Relaxed structures: AlAs/AlP on AlAs0.3125P0.6875(001)

Each layer is strained to the substrate's lattice, and an alloy is one quasirandom cell.

A superlattice of the two layers (Al12As6P6), relaxed in r2SCAN:
24
Lattice="3.9082 0 0 0 3.9082 0 0 0 33.5887" pbc="T T T"
Al 0 0 0.704
As 1.954 0 2.154
Al 1.954 1.954 3.604
As 0 1.954 5.055
Al 0 0 6.506
As 1.954 0 7.956
Al 1.954 1.954 9.405
As 0 1.954 10.854
Al 0 0 12.302
As 1.954 0 13.748
Al 1.954 1.954 15.195
As 0 1.954 16.643
Al 0 0 18.09
P 1.954 0 19.439
Al 1.954 1.954 20.788
P 0 1.954 22.135
Al 0 0 23.484
P 1.954 0 24.833
Al 1.954 1.954 26.183
P 0 1.954 27.533
Al 0 0 28.884
P 1.954 0 30.235
Al 1.954 1.954 31.588
P 0 1.954 32.938
